Relaxed structures from a DFT study of CH3OH adsorbed on Rh(111)

They can include metastable forms and reference structures, such as a clean host or a free molecule. Learned potentials proposed many of the starting structures, and made any amorphous part.

A slab (CH4ORh64), relaxed in rev-vdW-DF2 with the first 32 atoms held:
70
Lattice="10.7803 0 0 -5.3901 9.336 0 0 0 25" pbc="T T F"
Rh 0 1.556 6
Rh 2.695 1.556 6
Rh 5.39 1.556 6
Rh 8.085 1.556 6
Rh -1.347 3.89 6
Rh 1.347 3.89 6
Rh 4.043 3.89 6
Rh 6.738 3.89 6
Rh -2.695 6.224 6
Rh 0 6.224 6
Rh 2.695 6.224 6
Rh 5.39 6.224 6
Rh -4.043 8.558 6
Rh -1.348 8.558 6
Rh 1.348 8.558 6
Rh 4.043 8.558 6
Rh 1.347 0.778 8.2
Rh 4.043 0.778 8.2
Rh 6.738 0.778 8.2
Rh 9.433 0.778 8.2
Rh 0 3.112 8.2
Rh 2.695 3.112 8.2
Rh 5.39 3.112 8.2
Rh 8.085 3.112 8.2
Rh -1.347 5.446 8.2
Rh 1.347 5.446 8.2
Rh 4.043 5.446 8.2
Rh 6.738 5.446 8.2
Rh -2.695 7.78 8.2
Rh 0 7.78 8.2
Rh 2.695 7.78 8.2
Rh 5.39 7.78 8.2
Rh 2.688 0.003 10.362
Rh 5.385 0.004 10.366
Rh 8.079 0.004 10.366
Rh 10.775 0.002 10.361
Rh 1.342 2.343 10.382
Rh 4.034 2.338 10.364
Rh 6.732 2.337 10.366
Rh 9.429 2.338 10.364
Rh 0.002 4.667 10.385
Rh 2.682 4.667 10.382
Rh 5.384 4.672 10.363
Rh 8.082 4.671 10.364
Rh -1.352 7.003 10.364
Rh 1.342 7.003 10.364
Rh 4.037 7.004 10.363
Rh 6.733 7.005 10.365
Rh -0.015 1.548 12.525
Rh 2.696 1.546 12.528
Rh 5.383 1.56 12.534
Rh 8.077 1.56 12.533
Rh -1.371 3.893 12.528
Rh 4.051 3.893 12.524
Rh 6.729 3.895 12.531
Rh -2.705 6.23 12.532
Rh -0.015 6.245 12.529
Rh 2.693 6.242 12.524
Rh 5.383 6.229 12.532
Rh -4.051 8.562 12.533
Rh -1.358 8.563 12.532
Rh 1.34 8.565 12.532
Rh 4.036 8.563 12.533
Rh 1.342 3.901 12.6
O 1.243 3.801 14.833
H 1.141 2.834 14.954
H 3.297 3.781 15.318
H 2.432 5.347 15.459
C 2.358 4.267 15.632
H 2.149 4.067 16.693

A slab (CH4ORh64), relaxed in rev-vdW-DF2 with the first 32 atoms held:
70
Lattice="10.7803 0 0 -5.3901 9.336 0 0 0 25" pbc="T T F"
Rh 0 1.556 6
Rh 2.695 1.556 6
Rh 5.39 1.556 6
Rh 8.085 1.556 6
Rh -1.347 3.89 6
Rh 1.347 3.89 6
Rh 4.043 3.89 6
Rh 6.738 3.89 6
Rh -2.695 6.224 6
Rh 0 6.224 6
Rh 2.695 6.224 6
Rh 5.39 6.224 6
Rh -4.043 8.558 6
Rh -1.348 8.558 6
Rh 1.348 8.558 6
Rh 4.043 8.558 6
Rh 1.347 0.778 8.2
Rh 4.043 0.778 8.2
Rh 6.738 0.778 8.2
Rh 9.433 0.778 8.2
Rh 0 3.112 8.2
Rh 2.695 3.112 8.2
Rh 5.39 3.112 8.2
Rh 8.085 3.112 8.2
Rh -1.347 5.446 8.2
Rh 1.347 5.446 8.2
Rh 4.043 5.446 8.2
Rh 6.738 5.446 8.2
Rh -2.695 7.78 8.2
Rh 0 7.78 8.2
Rh 2.695 7.78 8.2
Rh 5.39 7.78 8.2
Rh 2.688 0.003 10.362
Rh 5.385 0.004 10.366
Rh 8.079 0.004 10.366
Rh 10.775 0.002 10.361
Rh 1.342 2.343 10.382
Rh 4.034 2.338 10.364
Rh 6.732 2.337 10.366
Rh 9.429 2.338 10.364
Rh 0.001 4.667 10.384
Rh 2.682 4.667 10.383
Rh 5.383 4.672 10.363
Rh 8.082 4.671 10.364
Rh -1.352 7.003 10.365
Rh 1.342 7.003 10.364
Rh 4.037 7.004 10.363
Rh 6.733 7.005 10.365
Rh -0.015 1.548 12.524
Rh 2.696 1.546 12.528
Rh 5.383 1.559 12.534
Rh 8.077 1.56 12.533
Rh -1.371 3.893 12.528
Rh 4.051 3.892 12.525
Rh 6.729 3.895 12.531
Rh -2.705 6.23 12.532
Rh -0.014 6.245 12.529
Rh 2.693 6.242 12.524
Rh 5.383 6.229 12.532
Rh -4.051 8.562 12.533
Rh -1.358 8.563 12.532
Rh 1.34 8.565 12.532
Rh 4.036 8.563 12.533
Rh 1.342 3.9 12.6
O 1.238 3.791 14.836
H 1.094 2.828 14.948
H 3.291 3.683 15.317
H 2.489 5.28 15.476
C 2.373 4.202 15.638
H 2.159 3.997 16.697

A slab (CH4ORh64), relaxed in rev-vdW-DF2 with the first 32 atoms held:
70
Lattice="10.7803 0 0 -5.3901 9.336 0 0 0 25" pbc="T T F"
Rh 0 1.556 6
Rh 2.695 1.556 6
Rh 5.39 1.556 6
Rh 8.085 1.556 6
Rh -1.347 3.89 6
Rh 1.347 3.89 6
Rh 4.043 3.89 6
Rh 6.738 3.89 6
Rh -2.695 6.224 6
Rh 0 6.224 6
Rh 2.695 6.224 6
Rh 5.39 6.224 6
Rh -4.043 8.558 6
Rh -1.348 8.558 6
Rh 1.348 8.558 6
Rh 4.043 8.558 6
Rh 1.347 0.778 8.2
Rh 4.043 0.778 8.2
Rh 6.738 0.778 8.2
Rh 9.433 0.778 8.2
Rh 0 3.112 8.2
Rh 2.695 3.112 8.2
Rh 5.39 3.112 8.2
Rh 8.085 3.112 8.2
Rh -1.347 5.446 8.2
Rh 1.347 5.446 8.2
Rh 4.043 5.446 8.2
Rh 6.738 5.446 8.2
Rh -2.695 7.78 8.2
Rh 0 7.78 8.2
Rh 2.695 7.78 8.2
Rh 5.39 7.78 8.2
Rh 5.384 0.005 10.362
Rh 8.082 0.003 10.364
Rh 1.342 2.336 10.363
Rh 4.037 2.336 10.362
Rh 6.732 2.337 10.366
Rh 9.428 2.336 10.363
Rh -0.006 4.672 10.366
Rh 2.689 4.672 10.366
Rh 5.385 4.673 10.364
Rh 8.078 4.67 10.361
Rh -4.048 7.011 10.381
Rh -1.355 7.006 10.364
Rh 1.341 7.005 10.366
Rh 4.039 7.006 10.365
Rh -5.389 9.334 10.384
Rh -2.708 9.334 10.383
Rh -0.017 1.577 12.525
Rh 2.694 1.572 12.524
Rh 5.383 1.561 12.533
Rh 8.075 1.562 12.532
Rh -1.357 3.895 12.531
Rh 1.34 3.897 12.532
Rh 4.035 3.894 12.532
Rh 6.73 3.894 12.533
Rh -2.691 6.216 12.526
Rh -0.007 6.228 12.535
Rh 2.686 6.227 12.532
Rh 5.376 6.22 12.527
Rh -1.338 8.56 12.528
Rh 1.338 8.564 12.531
Rh 4.018 8.562 12.529
Rh -4.052 8.568 12.601
O -4.006 8.447 14.838
H -3.16 7.97 14.961
H 2.224 0.983 15.339
H 0.44 0.824 15.442
C 1.394 0.32 15.635
H 1.472 0.049 16.698

A slab (CH4ORh64), relaxed in rev-vdW-DF2 with the first 32 atoms held:
70
Lattice="10.7803 0 0 -5.3901 9.336 0 0 0 25" pbc="T T F"
Rh 0 1.556 6
Rh 2.695 1.556 6
Rh 5.39 1.556 6
Rh 8.085 1.556 6
Rh -1.347 3.89 6
Rh 1.347 3.89 6
Rh 4.043 3.89 6
Rh 6.738 3.89 6
Rh -2.695 6.224 6
Rh 0 6.224 6
Rh 2.695 6.224 6
Rh 5.39 6.224 6
Rh -4.043 8.558 6
Rh -1.348 8.558 6
Rh 1.348 8.558 6
Rh 4.043 8.558 6
Rh 1.347 0.778 8.2
Rh 4.043 0.778 8.2
Rh 6.738 0.778 8.2
Rh 9.433 0.778 8.2
Rh 0 3.112 8.2
Rh 2.695 3.112 8.2
Rh 5.39 3.112 8.2
Rh 8.085 3.112 8.2
Rh -1.347 5.446 8.2
Rh 1.347 5.446 8.2
Rh 4.043 5.446 8.2
Rh 6.738 5.446 8.2
Rh -2.695 7.78 8.2
Rh 0 7.78 8.2
Rh 2.695 7.78 8.2
Rh 5.39 7.78 8.2
Rh 2.689 0.004 10.367
Rh 5.386 0.004 10.362
Rh 8.078 0.004 10.363
Rh 10.775 0.004 10.366
Rh 1.342 2.337 10.366
Rh 4.039 2.338 10.364
Rh 6.732 2.346 10.382
Rh 9.426 2.339 10.364
Rh -0.007 4.672 10.365
Rh 2.69 4.672 10.362
Rh 5.388 4.669 10.38
Rh 8.071 4.666 10.386
Rh -1.354 7.004 10.364
Rh 1.342 7.005 10.365
Rh 4.037 7.004 10.361
Rh 6.732 7.003 10.364
Rh 8.089 1.546 12.525
Rh -0.005 1.559 12.533
Rh 2.687 1.56 12.534
Rh 5.375 1.551 12.523
Rh -1.337 3.893 12.528
Rh 1.342 3.896 12.532
Rh 4.018 3.893 12.529
Rh -2.698 6.239 12.526
Rh -0.007 6.23 12.532
Rh 2.686 6.23 12.533
Rh 5.374 6.244 12.526
Rh -4.05 8.564 12.533
Rh -1.354 8.563 12.532
Rh 1.339 8.562 12.532
Rh 4.035 8.561 12.531
Rh 6.738 3.89 12.601
O 6.647 4.025 14.833
H 5.753 4.41 14.944
H 5.996 2.083 15.352
H 7.756 2.419 15.454
C 6.756 2.827 15.642
H 6.651 3.099 16.702
